Monoclinic BaSb2Bi from first principles

This crystal was derived from BaAs2P (C2/m; itself a constructed crystal) by replacing P by Bi, then replacing As by Sb.

The geometry is from r2SCAN (our DFT code, 500 eV cutoff) under symmetry constraints. Single-point runs followed with the hybrid HSE06 (VASP). Values from PBEsol (our DFT code) and the machine-learned potential PET-OMat-S follow a separate relaxation.

Computing times, on virtual CPUs of a shared AMD EPYC server
Method | k-points | One run
r2SCAN (our DFT code) | 6×6×8 | 83 s on 2 CPUs
PBEsol (our DFT code) | 6×6×8 | 1.8 min on 1 CPU
r2SCAN+D3(BJ)-ATM (our DFT code) | 6×6×8 | 93 s on 2 CPUs
TASK (VASP) | 6×6×8 | not given
HSE06 (VASP) | 3×3×5 | not given
PET-OMat-S | n/a | under 1 s on 1 CPU
One run is the wall time to compute the 8-atom cell from scratch, at fixed geometry with those k-points, plus any analysis of its bands, orbitals and charges, which differs between methods.

Spin-orbit coupling is left out of the properties listed below, though the crystal holds Bi and Sb. The density of states is a broadened average over interpolated bands, and can be 20% or more from the value at the Fermi level itself.

{"space_group": "C2/m (No. 12)", "abc_angstrom": [13.047, 8.925, 5.558], "angles": [90, 112.03, 90], "sites": [["Bi", "4i", 0.6201, 0, 0.0479], ["Sb", "8j", 0.3969, 0.2598, 0.2861], ["Ba", "4i", 0.1672, 0, 0.2837]]}

At 0 K, r2SCAN finds no imaginary vibration at the zone centre.

Property | Method and value
Band gap (eV) | r2SCAN gives 0.10, HSE06 gives 0.29, PBEsol gives 0.00
Formation energy (eV/atom) | r2SCAN gives −0.600, PBEsol gives −0.479, PET-OMat-S gives −0.437
Volume per atom (Å³) | r2SCAN gives 37.49, PBEsol gives 35.03, PET-OMat-S gives 37.80
Bulk modulus (GPa) | PET-OMat-S gives 27
Density of states within 0.4 eV of E_F (states/eV per atom) | PBEsol gives 0.31